Relaxed structures from a DFT study of these cases:
- an O vacancy with added 2 H near the interface of amorphous Al2O3 on amorphous InGa3Zn2O8
- an O vacancy near the interface of amorphous Al2O3 on amorphous InGa3Zn2O8

They can include metastable forms and reference structures, such as a clean host or a free molecule. Learned potentials proposed many of the starting structures, and made any amorphous part.

A periodic cell (Al52Ga30H2In10O157Zn20, charge +1, net moment 1 μB), relaxed in r2SCAN:
271
Lattice="11 0 0 0 11 0 0 0 25.3497" pbc="T T T"
O 7.858 9.373 0.201
Ga 8.326 3.913 0.264
O 0.281 9.91 0.275
In 2.506 3.909 0.45
Zn 7.528 0.312 0.647
Zn 3.603 0.676 0.697
O 5.575 7.197 0.657
Ga 5.528 5.242 0.95
Ga 9.583 9.101 0.913
Ga 3.453 7.361 0.992
O 8.962 5.486 1.086
O 5.806 3.209 1.196
O 3.676 5.48 1.154
In 0.002 6.204 1.248
O 1.527 7.739 1.184
O 8.999 2.837 1.607
O 3.005 2.291 1.675
Zn 10.94 2.864 1.722
O 3.306 10.074 1.704
O 0.373 0.985 1.777
Zn 1.446 9.715 1.897
O 8.991 10.565 2.096
O 6.274 0.362 2.156
O 0.816 4.467 2.298
O 9.871 7.804 2.309
Ga 6.047 2.103 2.606
Zn 8.301 6.415 2.701
O 6.025 5.527 2.772
O 3.957 7.814 2.777
O 7.262 8.011 3.037
Ga 10.278 0.369 3.164
Zn 8.724 3.675 3.283
Ga 5.644 7.293 3.352
Ga 3.878 9.852 3.425
In 7.305 10.024 3.427
Ga 2.84 2.012 3.456
O 0.389 9.834 3.593
O 0.961 6.726 3.83
O 7.288 2.473 3.924
O 4.66 2.554 3.852
Zn 4.791 4.593 3.886
Ga 10.72 8.074 3.942
O 2.898 0.336 4.108
Ga 1.286 4.824 4.051
O 10.023 1.898 4.245
O 8.757 5.28 4.244
Zn 2.801 7.143 4.298
O 5.449 9.752 4.37
O 1.765 2.957 4.566
O 3.123 5.227 4.656
O 8.707 10.707 4.865
O 2.988 8.902 5.033
Zn 1.636 10.332 5.102
Ga 8.336 1.548 5.183
O 5.232 7.207 5.181
Ga 5.514 2.471 5.544
O 5.919 4.285 5.592
O 10.102 8.032 5.644
Zn 10.75 2.929 5.82
O 0.542 4.733 5.795
Ga 4.666 8.849 5.951
O 6.69 1.169 6.095
In 7.84 5.037 6.131
O 8.776 2.931 6.447
Zn 4.836 5.852 6.441
In 2.48 3.901 6.498
Zn 10.79 6.345 6.582
In 9.155 9.6 6.648
O 4.072 2.445 6.719
O 0.633 10.319 6.696
O 4.591 10.444 6.976
O 7.131 9.165 7.174
O 1.008 2.512 7.405
O 9.179 5.835 7.432
Ga 6.371 10.827 7.359
O 1.321 7.061 7.556
Zn 1.589 0.659 7.674
O 6.364 5.946 7.68
O 3.65 5.096 7.765
O 4.269 8.029 7.755
Ga 0.901 8.784 7.777
O 8.847 0.301 7.991
Ga 4.465 1.923 8.428
In 8.068 2.272 8.398
O 10.159 9.011 8.531
Ga 3.918 9.771 8.642
O 6.162 1.187 8.685
Zn 2.923 6.718 8.703
In 6.227 7.82 8.719
O 3.174 0.721 8.863
O 2.117 9.431 8.95
Ga 5.52 4.817 9.005
Ga 0.427 2.731 9.174
Zn 8.836 5.182 9.174
O 7.206 3.999 9.274
O 9.718 3.278 9.437
O 0.323 0.857 9.595
O 5.533 9.695 9.622
O 4.549 3.272 9.68
Ga 9.67 10.899 9.658
O 1.641 3.908 9.923
O 7.844 7.384 9.943
Ga 9.585 7.944 9.926
O 4.924 6.31 9.97
O 10.163 6.259 10.304
Zn 1.935 10.986 10.299
Zn 6.419 0.229 10.478
O 8.315 1.012 10.51
O 2.291 6.848 10.777
Ga 3.144 3.321 10.859
O 9.836 9.499 11.023
In 0.753 5.363 11.218
O 3.004 9.808 11.347
In 9.027 2.763 11.476
O 2.618 1.701 11.581
Zn 7.718 6.373 11.587
Ga 4.291 6.404 11.716
Ga 2.204 8.323 11.974
O 10.869 3.458 12.079
O 3.613 4.63 12.09
O 8.217 4.595 12.14
O 5.596 0.711 12.252
H 10.788 0.739 12.282
O 6.005 6.825 12.445
Zn 3.738 0.168 12.506
Ga 1.143 1.362 12.733
Ga 9.849 9.082 12.844
O 8.463 7.858 12.974
O 0.601 8.283 13.029
O 3.506 7.523 13.059
H 6.208 10.437 13.15
O 0.6 5.568 13.319
O 8.282 1.708 13.479
Ga 6.413 1.827 13.474
Ga 6.746 8.006 13.648
O 2.091 10.973 13.567
O 6.203 3.618 13.711
Al 0.077 3.962 13.834
Zn 4.297 4.156 13.777
Al 7.861 4.365 13.823
O 6.511 9.93 13.949
O 1.199 2.598 14.035
Al 0.673 7 14.294
O 9.742 10.094 14.417
O 9.438 3.955 14.606
Ga 9.316 0.89 14.836
O 7.481 5.774 14.825
Al 3.724 7.499 14.878
O 4.227 5.697 15.035
O 5.577 1.388 15.156
O 5.766 7.637 15.199
O 3.421 9.262 15.234
Al 2.09 10.445 15.218
O 2.077 6.766 15.28
O 3.314 3.405 15.442
O 10.318 7.292 15.367
Al 6.397 10.858 15.519
Al 1.48 2.468 15.804
O 0.804 4.234 15.786
Al 2.52 5.084 15.821
Al 5.849 5.843 15.75
O 10.495 1.862 15.943
Al 8.758 6.553 15.862
Al 9.996 9.021 15.967
O 8.016 0.291 16.073
O 2.338 0.954 16.079
O 8.289 8.297 16.131
O 0.696 9.672 16.066
Al 4.791 2.711 16.208
Al 9.809 3.543 16.404
O 5.837 4.153 16.516
O 5.723 9.766 16.649
O 9.01 5.151 16.94
Al 6.655 8.241 16.855
Al 4.077 9.273 16.92
O 8.108 2.83 16.996
O 4.085 7.545 17.074
O 6.785 6.396 17.233
Al 7.357 4.383 17.424
Al 7.981 1.202 17.627
O 2.616 5.233 17.574
O 4.367 1.955 17.697
O 2.894 10.197 17.68
O 1.595 2.573 17.763
Al 1.166 9.621 17.817
Al 2.732 1.029 17.945
O 10.262 9.124 18.141
O 10.378 3.469 18.203
Al 2.874 6.893 18.162
O 1.459 7.94 18.236
O 6.557 0.582 18.404
Al 1.27 4.311 18.386
O 9.436 0.835 18.527
O 0.947 0.228 18.595
Al 10.987 1.809 18.559
O 0.208 5.722 18.575
O 6.954 8.517 18.572
Al 9.558 5.047 18.97
Al 7.334 6.808 19.025
Al 10.832 7.425 18.982
O 7.595 4.759 19.128
O 9.083 6.846 19.083
Al 5.187 1.526 19.264
Al 9.545 10.269 19.385
O 4.697 9.319 19.548
Al 6.42 9.965 19.583
O 3.412 0.942 19.694
O 3.506 6.745 19.778
O 1.958 4.241 20.096
O 6.007 6.393 20.122
O 6.063 2.84 20.186
O 0.542 1.917 20.261
O 8.066 10.211 20.274
Al 1.076 0.167 20.492
Al 6.197 4.636 20.57
Al 4.931 7.808 20.571
O 2.157 9.734 20.591
O 5.68 0.398 20.657
O 9.891 4.712 20.684
O 0.256 7.468 20.704
Al 3.844 10.455 20.682
O 10.542 10.32 20.797
Al 3.017 5.476 20.871
Al 1.393 3.017 21.276
O 6.349 8.72 21.34
O 4.44 4.558 21.395
Al 1.792 8.163 21.55
Al 6.672 1.688 21.573
Al 0.137 5.81 21.588
O 3.678 8.214 21.854
Al 7.694 9.644 21.922
O 8.35 2.369 21.95
O 7.269 4.88 22.037
O 1.888 6.257 21.971
Al 8.941 4.215 22.113
O 1.081 0.436 22.284
O 2.764 2.446 22.282
O 0.505 3.988 22.413
O 3.952 10.908 22.506
Al 10.699 10.215 22.619
Al 4.212 3.374 22.691
O 9.17 9.079 22.742
O 7.092 0.141 22.79
O 9.842 5.978 22.823
O 5.702 2.453 22.87
O 0.891 8.851 23.041
Al 2.552 0.823 23.071
O 5.072 6.398 23.336
Al 6.641 5.776 23.435
Al 4.271 7.907 23.463
Al 5.431 10.818 23.518
Al 8.748 1.723 23.568
Al 9.322 7.475 23.555
O 10.056 0.555 23.915
O 9.33 3.596 23.923
O 7.635 7.139 23.994
Al 0.101 3.976 24.091
O 5.485 9.128 24.053
O 4.103 3.498 24.446
O 2.959 8.031 24.621
O 2.157 0.557 24.724
Al 5.749 2.588 24.777
O 6.703 4.614 24.821
Al 1.133 8.408 24.785
O 5.176 0.853 24.92
O 7.572 1.956 24.883
O 0.965 5.194 24.989
O 10.344 7.716 24.983
Al 6.645 8.21 25.043
O 0.588 2.619 25.108
Al 0.461 0.767 25.268

A periodic cell (Al52Ga30H2In10O157Zn20, charge +4), relaxed in r2SCAN:
271
Lattice="11 0 0 0 11 0 0 0 25.3497" pbc="T T T"
Ga 8.331 3.803 0.218
O 7.812 9.354 0.23
O 0.235 9.892 0.271
In 2.474 3.889 0.439
Zn 7.443 0.281 0.703
Zn 3.593 0.746 0.727
O 5.778 7.138 0.903
Ga 9.534 9.091 0.912
Ga 5.535 5.171 0.954
Ga 3.254 7.267 1.023
O 5.737 3.151 1.224
O 8.867 5.388 1.175
O 3.673 5.459 1.156
In 10.878 6.149 1.223
O 1.412 7.718 1.22
O 9 2.769 1.616
O 0.356 0.98 1.743
Zn 10.939 2.867 1.696
O 2.937 2.327 1.759
Zn 1.418 9.72 1.85
O 3.17 10.379 2.003
O 8.924 10.539 2.128
O 6.209 0.342 2.235
O 9.79 7.764 2.316
O 0.728 4.482 2.359
Ga 6.021 2.098 2.656
Zn 8.223 6.436 2.72
O 3.878 7.892 2.688
O 5.99 5.424 2.807
Ga 10.236 0.399 3.082
Ga 5.58 7.254 3.053
Zn 8.661 3.781 3.172
O 7.215 7.992 3.257
Ga 2.764 2.003 3.518
O 0.294 9.812 3.52
In 7.243 10.008 3.479
Ga 3.815 9.976 3.619
O 4.613 2.513 3.926
O 7.3 2.527 3.911
Zn 4.733 4.572 3.913
O 0.973 6.743 3.911
Ga 10.68 8.027 3.903
Ga 1.216 4.841 4.099
O 10.067 1.799 4.294
O 8.755 5.305 4.261
Zn 2.862 7.12 4.266
O 2.821 0.45 4.518
O 5.396 9.895 4.557
O 1.716 2.961 4.654
O 3.077 5.182 4.7
O 8.58 10.709 4.943
O 5.044 7.188 5.006
O 2.929 8.911 5.028
Zn 1.353 10.113 5.042
Ga 8.354 1.591 5.135
Ga 5.449 2.489 5.6
O 5.891 4.253 5.672
O 10.268 8.187 5.679
Zn 10.857 2.828 5.844
O 0.501 4.748 5.857
Ga 4.616 8.781 5.934
O 6.682 1.252 6.096
In 7.885 5.012 6.133
O 8.824 2.939 6.436
Zn 4.877 5.887 6.36
Zn 2.77 0.711 6.54
In 2.43 3.991 6.567
Zn 10.847 6.419 6.605
In 9.099 9.59 6.649
O 4.002 2.28 6.873
O 1.219 10.522 6.868
O 4.448 10.509 7.047
O 7.086 9.225 7.218
Ga 6.287 10.859 7.195
O 1.141 2.508 7.448
O 9.194 5.942 7.421
O 1.418 7.137 7.522
O 6.403 5.98 7.598
O 4.385 8.059 7.708
Ga 1.112 8.902 7.745
O 3.732 5.106 7.756
O 9.033 0.324 7.927
In 8.13 2.221 8.336
O 10.306 9.057 8.438
Ga 4.556 1.848 8.628
O 6.255 1.091 8.658
Zn 3.016 6.786 8.652
In 6.312 7.774 8.725
Ga 4.045 9.725 8.756
Ga 5.541 4.827 8.901
Ga 0.472 2.627 9.139
O 7.221 3.964 9.115
Zn 8.923 5.107 9.105
O 2.305 9.212 9.119
O 3.605 0.534 9.463
O 9.756 3.235 9.474
Ga 9.762 10.865 9.592
O 4.577 3.32 9.698
Ga 9.692 7.891 9.746
O 5.584 9.515 9.81
O 0.278 0.919 9.929
O 4.967 6.312 9.901
O 7.961 7.321 9.88
Zn 1.79 10.833 10.041
O 1.561 3.825 10.123
O 10.29 6.231 10.175
Zn 6.626 0.055 10.39
O 8.377 0.904 10.438
O 2.421 6.941 10.755
Ga 3.199 3.407 10.901
O 9.883 9.427 10.903
In 0.921 5.541 11.137
In 8.971 2.635 11.452
Zn 7.775 6.332 11.543
Zn 4.003 0.252 11.585
Ga 4.346 6.443 11.666
O 2.541 10.08 11.675
O 2.835 1.831 11.764
Ga 2.219 8.363 12.022
O 5.76 0.703 12.078
O 8.308 4.526 12.076
O 3.593 4.739 12.097
O 6.048 6.781 12.369
O 10.743 2.564 12.459
Ga 1.307 1.58 12.726
Ga 9.803 8.942 12.678
O 8.415 7.799 12.893
O 0.527 8.082 12.903
O 3.59 7.598 13.003
O 0.386 5.33 13.134
H 6.241 10.425 13.064
O 8.178 1.668 13.398
Ga 6.327 1.842 13.405
O 6.157 3.64 13.594
Ga 6.702 7.977 13.602
O 1.121 10.99 13.72
Zn 4.238 4.159 13.791
Al 7.838 4.362 13.765
H 0.19 10.656 13.803
Al 0.041 3.754 13.908
O 6.495 9.913 13.875
O 1.554 2.791 14.029
Al 0.526 6.771 14.155
O 9.738 10.09 14.19
O 9.371 3.924 14.584
Ga 9.23 0.937 14.754
O 7.441 5.78 14.754
Al 3.648 7.485 14.832
O 4.207 5.708 15.018
O 5.562 1.403 15.096
O 1.993 6.657 15.061
O 3.23 9.279 15.105
O 10.213 7.219 15.227
O 5.73 7.655 15.152
Al 1.898 10.437 15.285
Al 6.364 10.856 15.437
O 3.344 3.443 15.552
O 10.501 1.881 15.724
Al 5.838 5.848 15.718
Al 9.914 8.975 15.705
Al 1.591 2.513 15.81
O 0.732 4.217 15.774
Al 2.497 5.09 15.814
Al 8.661 6.525 15.885
O 8.005 0.24 16.003
O 2.355 0.945 16.002
O 8.264 8.331 16.063
O 0.504 9.674 16.116
Al 4.815 2.702 16.225
Al 9.81 3.521 16.386
O 5.863 4.15 16.484
O 5.634 9.787 16.562
Al 6.62 8.288 16.807
Al 3.974 9.294 16.767
O 8.972 5.103 16.91
O 3.954 7.564 16.933
O 8.113 2.751 16.962
O 6.808 6.452 17.157
Al 7.37 4.292 17.413
Al 7.989 1.127 17.599
O 2.553 5.26 17.554
O 2.792 10.154 17.605
O 4.363 1.899 17.677
O 1.591 2.551 17.741
Al 1.04 9.579 17.885
Al 2.704 0.984 17.95
O 10.355 3.421 18.187
Al 2.848 6.91 18.152
O 1.411 7.893 18.213
O 6.55 0.547 18.387
Al 1.256 4.299 18.407
O 10.28 9.089 18.373
O 9.43 0.788 18.527
O 6.915 8.544 18.525
O 0.949 0.228 18.625
Al 10.973 1.787 18.616
O 0.167 5.676 18.637
Al 9.518 5.008 19.014
Al 7.305 6.825 18.978
Al 10.791 7.401 19.028
O 7.554 4.727 19.099
O 9.042 6.804 19.071
Al 5.163 1.506 19.256
Al 6.403 9.998 19.542
Al 9.515 10.251 19.468
O 4.705 9.319 19.608
O 3.421 0.894 19.678
O 3.509 6.745 19.753
O 1.991 4.208 20.086
O 6.001 6.406 20.095
O 5.993 2.863 20.162
O 0.548 1.908 20.298
O 8.015 10.144 20.307
Al 1.056 0.153 20.547
Al 6.176 4.657 20.558
Al 4.924 7.804 20.607
O 2.134 9.706 20.618
O 5.706 0.414 20.673
O 9.836 4.648 20.722
O 0.221 7.442 20.739
Al 3.819 10.433 20.711
Al 3.009 5.48 20.858
O 10.495 10.379 20.876
Al 1.413 3.013 21.293
O 4.44 4.607 21.448
Al 6.604 1.757 21.528
O 6.3 8.648 21.485
Al 0.113 5.772 21.602
Al 1.761 8.121 21.572
O 3.655 8.14 21.897
Al 7.67 9.572 21.95
O 8.283 2.315 21.976
O 7.223 4.858 22.047
O 1.873 6.233 21.962
Al 8.888 4.153 22.159
O 1.096 0.4 22.341
O 2.781 2.413 22.281
O 0.537 3.995 22.419
O 3.966 10.869 22.53
Al 4.192 3.381 22.709
Al 10.685 10.185 22.659
O 9.846 5.968 22.835
O 9.153 9.039 22.761
O 7.145 0.093 22.892
O 5.67 2.431 22.883
Al 2.571 0.803 23.105
O 0.865 8.811 23.063
Al 8.517 1.384 23.494
Al 6.614 5.728 23.473
Al 4.231 7.881 23.519
O 5.048 6.375 23.593
Al 9.293 7.439 23.553
Al 5.426 10.76 23.569
O 10.007 0.486 23.913
O 9.306 3.664 23.933
O 7.62 7.084 24.023
Al 0.064 3.976 24.077
O 5.434 9.085 24.161
O 4.069 3.456 24.47
O 2.906 8.019 24.685
O 2.159 0.538 24.765
Al 5.732 2.57 24.789
O 6.669 4.519 24.83
Al 1.059 8.374 24.794
O 7.551 1.909 24.903
O 5.168 0.823 24.954
O 0.934 5.181 25.019
O 10.282 7.686 25.01
O 0.582 2.614 25.09
Al 6.636 8.142 25.083
Al 0.43 0.763 25.231

A periodic cell (Al52Ga30H2In10O157Zn20, charge +4), relaxed in r2SCAN:
271
Lattice="11 0 0 0 11 0 0 0 25.3497" pbc="T T T"
Ga 8.34 3.81 0.172
O 7.826 9.351 0.232
O 0.29 9.959 0.283
In 2.459 3.872 0.365
Zn 7.398 0.265 0.701
Zn 3.606 0.784 0.746
Ga 5.546 5.146 0.949
O 5.899 7.077 0.914
Ga 9.56 9.147 0.924
Ga 3.222 7.226 1.026
O 3.684 5.434 1.117
O 8.884 5.408 1.124
O 5.741 3.133 1.21
In 10.888 6.195 1.259
O 1.421 7.764 1.255
O 8.961 2.788 1.592
Zn 10.903 2.956 1.637
O 0.357 1.076 1.705
O 2.943 2.375 1.761
Zn 1.467 9.749 1.855
O 3.199 10.441 2.058
O 8.929 10.569 2.132
O 6.197 0.337 2.251
O 9.785 7.803 2.334
O 0.653 4.533 2.41
O 3.899 7.863 2.648
Ga 6.009 2.099 2.657
Zn 8.227 6.471 2.66
O 5.977 5.393 2.816
Ga 10.267 0.446 3.03
Ga 5.589 7.234 3.027
Zn 8.619 3.811 3.134
O 7.208 7.992 3.287
Ga 2.74 2.041 3.514
O 0.31 9.861 3.505
In 7.247 10.005 3.482
Ga 3.834 10.1 3.69
O 4.606 2.506 3.936
O 7.288 2.53 3.906
Zn 4.7 4.569 3.909
O 0.987 6.794 3.944
Ga 10.688 8.075 3.903
Ga 1.203 4.891 4.119
O 8.745 5.334 4.211
Zn 2.888 7.162 4.244
O 10.069 1.789 4.282
O 2.794 0.518 4.568
O 5.417 9.963 4.612
O 1.702 3.004 4.65
O 3.069 5.211 4.71
O 5.035 7.216 5.007
O 2.947 8.959 5.01
Zn 1.355 10.139 5.046
O 8.524 10.724 4.978
Ga 8.354 1.601 5.103
Ga 5.429 2.498 5.618
O 5.879 4.263 5.658
O 10.248 8.217 5.664
Zn 10.864 2.846 5.794
O 0.497 4.767 5.884
Ga 4.619 8.805 5.947
In 7.868 5.05 6.068
O 6.711 1.331 6.196
O 8.841 2.978 6.372
Zn 4.877 5.903 6.352
Zn 2.643 0.819 6.608
In 2.427 4.017 6.571
Zn 10.833 6.455 6.583
In 9.06 9.591 6.656
O 4.004 2.304 6.904
O 1.169 10.53 6.869
O 4.419 10.544 7.077
O 7.045 9.22 7.225
Ga 6.262 10.867 7.211
O 1.17 2.454 7.404
O 9.165 5.976 7.372
O 1.413 7.154 7.501
O 6.396 5.951 7.606
O 4.373 8.072 7.71
Ga 1.083 8.913 7.739
O 3.729 5.119 7.755
O 8.959 0.31 7.982
In 8.058 2.226 8.194
O 10.267 9.017 8.384
Zn 3.013 6.809 8.617
O 6.242 1.069 8.709
Ga 4.549 1.834 8.661
In 6.289 7.759 8.739
Ga 4.021 9.743 8.768
Ga 5.516 4.808 8.902
Zn 8.883 5.106 9.034
Ga 0.443 2.58 9.087
O 2.279 9.226 9.118
O 7.202 3.92 9.159
O 9.71 3.188 9.341
O 3.551 0.557 9.502
Ga 9.7 10.838 9.636
O 4.54 3.318 9.721
Ga 9.674 7.82 9.67
O 7.955 7.204 9.843
O 5.545 9.489 9.831
O 0.233 0.889 9.886
O 4.968 6.293 9.894
O 1.53 3.785 10.064
O 10.32 6.173 10.091
Zn 1.741 10.819 10.056
Zn 6.575 0.02 10.456
O 8.358 0.773 10.62
O 2.457 6.989 10.704
O 9.885 9.328 10.836
Ga 3.142 3.367 10.902
In 0.984 5.562 11.052
In 8.839 2.665 11.26
Zn 7.736 6.252 11.543
Zn 3.925 0.279 11.632
Ga 4.31 6.441 11.639
O 2.465 10.117 11.726
O 5.643 0.895 11.949
O 2.753 1.876 11.905
Ga 2.226 8.375 12.008
O 8.303 4.468 12.114
O 3.421 4.779 12.057
O 10.652 2.56 12.252
O 6.009 6.777 12.332
Ga 9.826 8.801 12.593
Ga 1.179 1.569 12.777
O 8.405 7.677 12.828
O 0.557 7.999 12.834
O 0.342 5.328 13.044
O 3.569 7.587 13.001
Ga 6.103 1.868 13.374
O 5.929 3.683 13.528
Ga 6.707 7.973 13.537
O 7.958 2.118 13.643
Al 10.851 3.745 13.58
O 0.888 0.009 13.742
Al 7.735 4.122 13.758
Zn 4.063 4.192 13.76
H 7.836 10.064 13.816
H 10.917 10.686 13.828
O 6.858 9.932 13.911
O 9.639 9.9 14.042
O 1.244 2.827 14.111
Al 0.53 6.732 14.112
O 9.443 3.84 14.651
O 7.433 5.614 14.726
Al 3.607 7.481 14.829
O 4.173 5.703 15.046
O 5.502 1.367 15.099
O 1.969 6.625 15.057
O 10.185 7.158 15.142
O 5.741 7.616 15.083
O 3.128 9.302 15.052
Ga 8.914 1.794 15.236
Al 1.756 10.445 15.25
Al 6.428 10.88 15.424
O 3.265 3.421 15.519
Al 9.854 8.948 15.552
Al 5.838 5.779 15.655
Al 8.632 6.49 15.791
Al 1.471 2.526 15.878
Al 2.521 5.107 15.893
O 8.048 0.291 16.027
O 2.24 0.942 15.993
O 8.241 8.276 16.021
O 10.551 2.013 16.089
O 0.83 4.318 16.118
O 0.408 9.637 16.116
Al 4.748 2.682 16.211
Al 10.133 3.798 16.516
O 5.845 4.098 16.466
O 5.611 9.783 16.459
Al 6.567 8.253 16.729
Al 3.927 9.365 16.674
O 8.043 2.675 16.859
O 8.979 5.126 16.873
O 3.948 7.634 16.884
O 6.786 6.405 17.113
Al 7.394 4.277 17.358
O 2.684 5.31 17.626
O 2.756 10.148 17.602
Al 7.953 1.093 17.676
O 4.307 1.874 17.669
O 1.582 2.557 17.825
Al 0.985 9.559 17.885
Al 2.643 0.965 17.967
Al 2.905 6.984 18.173
O 1.408 7.877 18.224
O 10.255 3.445 18.316
O 6.488 0.504 18.375
Al 1.353 4.342 18.414
O 6.885 8.535 18.448
O 10.286 9.068 18.48
O 0.905 0.222 18.628
O 9.373 0.796 18.623
Al 10.935 1.804 18.619
O 0.177 5.645 18.724
Al 7.303 6.834 18.922
O 7.579 4.635 19.069
Al 9.513 4.982 19.144
O 9.03 6.767 19.115
Al 10.794 7.384 19.078
Al 5.102 1.472 19.252
Al 6.385 9.978 19.493
Al 9.502 10.238 19.524
O 4.724 9.278 19.648
O 3.397 0.844 19.69
O 3.546 6.773 19.777
O 6.025 6.37 20.043
O 5.971 2.82 20.143
O 2.052 4.202 20.09
O 0.542 1.911 20.313
O 7.976 10.052 20.309
Al 6.18 4.628 20.513
Al 1.043 0.155 20.559
Al 4.952 7.766 20.642
O 2.108 9.688 20.626
O 5.69 0.371 20.666
Al 3.804 10.376 20.738
O 0.215 7.419 20.794
O 9.787 4.682 20.871
Al 3.047 5.481 20.853
O 10.468 10.415 20.927
Al 1.452 3.005 21.285
O 4.477 4.603 21.434
Al 6.557 1.704 21.504
Al 1.773 8.116 21.6
O 6.318 8.508 21.571
Al 0.179 5.761 21.667
O 8.257 2.183 21.947
O 3.673 8.176 21.919
O 7.213 4.795 22.024
O 1.943 6.253 21.961
Al 7.67 9.477 21.962
Al 8.785 3.933 22.121
O 2.833 2.388 22.234
O 1.12 0.392 22.357
O 0.651 4.025 22.418
O 3.976 10.846 22.556
Al 4.219 3.37 22.687
Al 10.705 10.179 22.685
O 9.179 9.003 22.768
O 7.134 0 22.907
O 5.683 2.399 22.872
Al 2.596 0.819 23.103
O 10.186 5.997 23.103
O 0.884 8.817 23.091
Al 8.468 1.245 23.484
Al 6.638 5.704 23.451
Al 4.245 7.86 23.535
O 5.074 6.358 23.591
Al 9.374 7.433 23.606
Al 5.423 10.709 23.602
O 10.008 0.47 23.913
O 9.273 3.71 23.863
Al 0.005 4.238 24.015
O 7.68 7.041 23.995
O 5.446 9.045 24.206
O 4.083 3.433 24.444
O 2.915 8.007 24.699
O 2.175 0.666 24.773
Al 5.746 2.555 24.776
O 6.668 4.485 24.804
Al 1.077 8.407 24.823
O 7.558 1.875 24.874
O 5.186 0.802 24.968
O 0.516 2.748 25.037
O 0.992 5.272 25.071
O 10.293 7.767 25.081
Al 6.69 8.101 25.075
Al 0.434 0.861 25.205
